Relaxed crystal structures

CeFe4B4 (P42/n), relaxed in r2SCAN:
{"group": "P4_2/n", "origin": 2, "cell": {"a": 7.041, "c": 3.839}, "sites": [["Ce", "2b", 0.25, 0.25, 0.75], ["Fe", "8g", 0.8824, 0.1334, 0.1423], ["B", "8g", 0.916, 0.0492, 0.6429]]}

CeFe2B6 (Immm), relaxed in r2SCAN:
{"group": "Immm", "cell": {"a": 3.074, "b": 6.407, "c": 8.291}, "sites": [["Ce", "2a", 0, 0, 0], ["Fe", "4j", 0.5, 0, 0.3443], ["B", "8l", 0, 0.2367, 0.3041], ["B", "4h", 0, 0.1425, 0.5]]}

CeCrFeB6 (Imm2), relaxed in r2SCAN:
{"group": "Imm2", "cell": {"a": 3.08, "b": 6.436, "c": 8.291}, "sites": [["Ce", "2a", 0, 0, 0], ["Fe", "2b", 0.5, 0, 0.3465], ["Cr", "2b", 0.5, 0, 0.6594], ["B", "4d", 0, 0.236, 0.3056], ["B", "4d", 0, 0.2383, 0.6973], ["B", "4d", 0, 0.1414, 0.5013]]}

CeCrFeB6 (Imm2), no spin, relaxed in r2SCAN:
{"group": "Imm2", "cell": {"a": 3.106, "b": 6.353, "c": 8.239}, "sites": [["Ce", "2a", 0, 0, 0], ["Fe", "2b", 0.5, 0, 0.3496], ["Cr", "2b", 0.5, 0, 0.6594], ["B", "4d", 0, 0.2302, 0.3041], ["B", "4d", 0, 0.2417, 0.6982], ["B", "4d", 0, 0.1406, 0.5012]]}

CeReFeB6 (Imm2), relaxed in r2SCAN:
{"group": "Imm2", "cell": {"a": 3.149, "b": 6.474, "c": 8.398}, "sites": [["Ce", "2a", 0, 0, 0], ["Fe", "2b", 0.5, 0, 0.3443], ["Re", "2b", 0.5, 0, 0.6616], ["B", "4d", 0, 0.2236, 0.3053], ["B", "4d", 0, 0.2532, 0.6939], ["B", "4d", 0, 0.1453, 0.4991]]}

CeWFeB6 (Imm2), relaxed in r2SCAN:
{"group": "Imm2", "cell": {"a": 3.145, "b": 6.638, "c": 8.441}, "sites": [["Ce", "2a", 0, 0, 0], ["Fe", "2b", 0.5, 0, 0.3428], ["W", "2b", 0.5, 0, 0.6595], ["B", "4d", 0, 0.2276, 0.3042], ["B", "4d", 0, 0.2485, 0.6929], ["B", "4d", 0, 0.1443, 0.4969]]}

CeWFeB6 (Imm2), no spin, relaxed in r2SCAN:
{"group": "Imm2", "cell": {"a": 3.171, "b": 6.543, "c": 8.39}, "sites": [["Ce", "2a", 0, 0, 0], ["Fe", "2b", 0.5, 0, 0.3487], ["W", "2b", 0.5, 0, 0.6616], ["B", "4d", 0, 0.2198, 0.3038], ["B", "4d", 0, 0.2524, 0.6956], ["B", "4d", 0, 0.1433, 0.4981]]}

CeReFeB6 (Pmmm), relaxed in r2SCAN:
{"group": "Pmmm", "cell": {"a": 3.14, "b": 6.499, "c": 8.398}, "sites": [["Ce", "1a", 0, 0, 0], ["Ce", "1h", 0.5, 0.5, 0.5], ["Fe", "2s", 0.5, 0, 0.3457], ["Re", "2r", 0, 0.5, 0.1622], ["B", "4u", 0, 0.225, 0.3091], ["B", "4v", 0.5, 0.2471, 0.1981], ["B", "2n", 0, 0.1359, 0.5], ["B", "2o", 0.5, 0.3395, 0]]}

Ce2FeReN6 (P21/c), relaxed in r2SCAN:
{"group": "P2_1/n", "cell": {"a": 5.405, "b": 5.48, "c": 7.624, "beta": 90.09}, "sites": [["Ce", "4e", 0.9956, 0.0434, 0.2488], ["Fe", "2c", 0.5, 0, 0.5], ["Re", "2b", 0.5, 0, 0], ["N", "4e", 0.0727, 0.4832, 0.248], ["N", "4e", 0.7015, 0.3005, 0.0386], ["N", "4e", 0.7002, 0.2978, 0.4618]]}

CeTcFeB6 (Imm2), relaxed in r2SCAN:
{"group": "Imm2", "cell": {"a": 3.145, "b": 6.467, "c": 8.379}, "sites": [["Ce", "2a", 0, 0, 0], ["Fe", "2b", 0.5, 0, 0.3437], ["Tc", "2b", 0.5, 0, 0.6618], ["B", "4d", 0, 0.2236, 0.3051], ["B", "4d", 0, 0.2527, 0.6943], ["B", "4d", 0, 0.144, 0.4991]]}

CeFeRuB6 (Imm2), relaxed in r2SCAN:
{"group": "Imm2", "cell": {"a": 3.218, "b": 6.333, "c": 8.34}, "sites": [["Ce", "2a", 0, 0, 0], ["Fe", "2b", 0.5, 0, 0.3437], ["Ru", "2b", 0.5, 0, 0.6598], ["B", "4d", 0, 0.2251, 0.3072], ["B", "4d", 0, 0.2482, 0.6968], ["B", "4d", 0, 0.1444, 0.5015]]}

CeFeCoB6 (Imm2), relaxed in r2SCAN:
{"group": "Imm2", "cell": {"a": 3.108, "b": 6.311, "c": 8.264}, "sites": [["Ce", "2a", 0, 0, 0], ["Fe", "2b", 0.5, 0, 0.3428], ["Co", "2b", 0.5, 0, 0.6535], ["B", "4d", 0, 0.2402, 0.3039], ["B", "4d", 0, 0.2332, 0.6959], ["B", "4d", 0, 0.1427, 0.4998]]}
